Relaxed surfaces of NiCu2Cl6 (C2/m)

Miller indices refer to the conventional cell with roughly a = 19.6 Å, b = 3.4 Å, c = 5.8 Å, beta = 85.0°. A slab's termination, or an adsorbate's site, needn't be the most stable one. Unless it was free, the lattice is the bulk crystal's, which may come from another functional.

A (001) slab (12 Cl, 4 Cu and 2 Ni atoms), relaxed in r2SCAN+U:
18
Lattice="3.3639 0 0 -1.682 9.7903 0 0 0 23.1016" pbc="T T F"
Cl 1.682 2.141 7.061
Cl 0 5.491 7.078
Cl 1.682 8.891 7.421
Cu 1.682 4.492 8.259
Ni 0 1.38 8.532
Cu 0 8.052 8.793
Cl 0 3.658 9.636
Cl 1.682 0.612 9.999
Cl 1.682 7.067 9.983
Cl 1.682 2.853 13.104
Cl 0 6.186 13.117
Cl 1.682 9.596 13.465
Cu 1.682 5.201 14.308
Ni 0 2.083 14.571
Cu 0 8.758 14.84
Cl 0 4.364 15.682
Cl 1.682 1.326 16.043
Cl 1.682 7.761 16.021

A (101) slab (48 Cl, 16 Cu and 8 Ni atoms), relaxed in r2SCAN+U:
72
Lattice="3.3639 0 0 0 39.6555 0 0 0 29.5786" pbc="T T F"
Cl 0 14.496 7.091
Cl 1.682 17.498 7.667
Cu 1.682 13.293 8.18
Cl 0 20.68 8.704
Ni 0 16.326 8.834
Cl 0 11.94 8.877
Cu 1.682 19.372 9.529
Cl 1.682 15.144 10.004
Cl 1.682 3.965 10.078
Cl 1.682 23.809 10.063
Cl 0 6.968 10.649
Cl 0 18.156 10.584
Cl 0 26.81 10.642
Cu 0 22.594 11.118
Cu 0 2.765 11.169
Cl 1.682 10.148 11.681
Cl 1.682 29.996 11.675
Ni 1.682 5.801 11.818
Ni 1.682 25.642 11.814
Cl 1.682 1.414 11.869
Cl 1.682 21.292 11.949
Cu 0 8.849 12.517
Cu 0 28.69 12.502
Cl 0 4.619 12.989
Cl 0 13.297 13.025
Cl 0 24.463 12.979
Cl 0 33.127 13.046
Cl 1.682 7.63 13.568
Cl 1.682 16.307 13.611
Cl 1.682 27.473 13.558
Cl 1.682 36.125 13.635
Cu 1.682 12.077 14.075
Cu 1.682 31.911 14.098
Cl 0 19.477 14.646
Cl 0 39.302 14.675
Ni 0 15.124 14.774
Ni 0 34.957 14.804
Cl 0 10.779 14.912
Cl 0 30.604 14.923
Cu 1.682 18.171 15.474
Cu 1.682 38.003 15.509
Cl 1.682 13.958 15.945
Cl 1.682 2.794 16.022
Cl 1.682 22.609 16.01
Cl 1.682 33.771 15.965
Cl 0 16.957 16.528
Cl 0 5.805 16.601
Cl 0 25.62 16.589
Cl 0 36.78 16.556
Cu 0 1.574 17.072
Cu 0 21.393 17.066
Cl 1.682 28.791 17.621
Cl 1.682 9.009 17.72
Ni 1.682 4.622 17.772
Ni 1.682 24.44 17.754
Cl 1.682 0.274 17.907
Cl 1.682 20.087 17.894
Cu 0 7.658 18.42
Cu 0 27.487 18.451
Cl 0 3.455 18.941
Cl 0 23.272 18.926
Cl 0 31.925 18.991
Cl 1.682 6.458 19.512
Cl 1.682 26.272 19.505
Cl 1.682 34.935 19.577
Cu 1.682 30.706 20.043
Ni 0 33.751 20.745
Cl 0 38.137 20.71
Cl 0 29.397 20.866
Cu 1.682 36.782 21.403
Cl 1.682 32.577 21.909
Cl 0 35.577 22.49

A (201) slab (24 Cl, 8 Cu and 4 Ni atoms), relaxed in r2SCAN+U:
36
Lattice="3.3639 0 0 0 21.8317 0 0 0 23.9376" pbc="T T F"
Cl 1.682 1.358 7.093
Cl 0 12.274 7.093
Cu 1.682 10.822 7.815
Cu 0 21.738 7.815
Cl 0 9.332 8.122
Cl 1.682 20.248 8.122
Cl 0 4.09 8.467
Cl 1.682 15.006 8.467
Ni 1.682 2.649 9.274
Ni 0 13.565 9.274
Cl 0 1.191 10.073
Cl 1.682 12.106 10.073
Cl 1.682 6.865 10.331
Cl 0 17.781 10.331
Cu 0 5.387 10.781
Cu 1.682 16.303 10.781
Cl 1.682 3.926 11.456
Cl 0 14.842 11.456
Cl 0 9.527 12.482
Cl 1.682 20.443 12.482
Cu 1.682 8.066 13.157
Cu 0 18.982 13.157
Cl 0 6.588 13.607
Cl 1.682 17.504 13.607
Cl 0 1.347 13.864
Cl 1.682 12.262 13.864
Ni 0 10.804 14.664
Ni 1.682 21.72 14.664
Cl 1.682 9.363 15.471
Cl 0 20.279 15.471
Cl 1.682 4.121 15.816
Cl 0 15.037 15.816
Cu 0 2.631 16.122
Cu 1.682 13.546 16.122
Cl 1.682 1.179 16.845
Cl 0 12.095 16.845

A (20-1) slab (36 Cl, 12 Cu and 6 Ni atoms), relaxed in r2SCAN+U:
54
Lattice="3.3639 0 0 0 24.1894 0 0 0 30.4942" pbc="T T F"
Cl 0 10.237 7.222
Cl 1.682 22.332 7.222
Cu 1.682 9.802 8.677
Cu 0 21.897 8.677
Cl 1.682 7.187 8.755
Cl 0 19.282 8.755
Cl 0 9.738 10.3
Cl 1.682 21.833 10.3
Ni 0 7.234 10.41
Ni 1.682 19.329 10.41
Cl 0 4.691 10.527
Cl 1.682 16.785 10.527
Cl 1.682 1.527 11.896
Cl 0 13.622 11.896
Cu 1.682 4.627 12.134
Cl 1.682 7.249 12.072
Cu 0 16.722 12.134
Cl 0 19.344 12.072
Cu 0 1.283 13.426
Cu 1.682 13.378 13.426
Cl 1.682 10.733 13.596
Cl 0 22.828 13.596
Cl 0 4.326 13.651
Cl 1.682 16.42 13.651
Cl 1.682 1.258 15.035
Cl 0 13.352 15.035
Ni 0 10.827 15.247
Ni 1.682 22.922 15.247
Cl 0 8.302 15.459
Cl 1.682 20.397 15.459
Cl 1.682 5.234 16.844
Cl 0 17.329 16.844
Cl 1.682 10.921 16.898
Cl 0 23.016 16.898
Cu 1.682 8.277 17.069
Cu 0 20.372 17.069
Cl 0 2.311 18.422
Cu 0 4.932 18.361
Cl 1.682 14.406 18.422
Cu 1.682 17.027 18.361
Cl 0 8.032 18.598
Cl 1.682 20.127 18.598
Cl 1.682 4.869 19.967
Cl 0 16.964 19.967
Ni 1.682 2.326 20.084
Ni 0 14.42 20.084
Cl 0 11.917 20.195
Cl 1.682 24.011 20.195
Cl 0 2.373 21.739
Cl 1.682 14.467 21.739
Cu 1.682 11.853 21.817
Cu 0 23.947 21.817
Cl 0 11.418 23.272
Cl 1.682 23.512 23.272
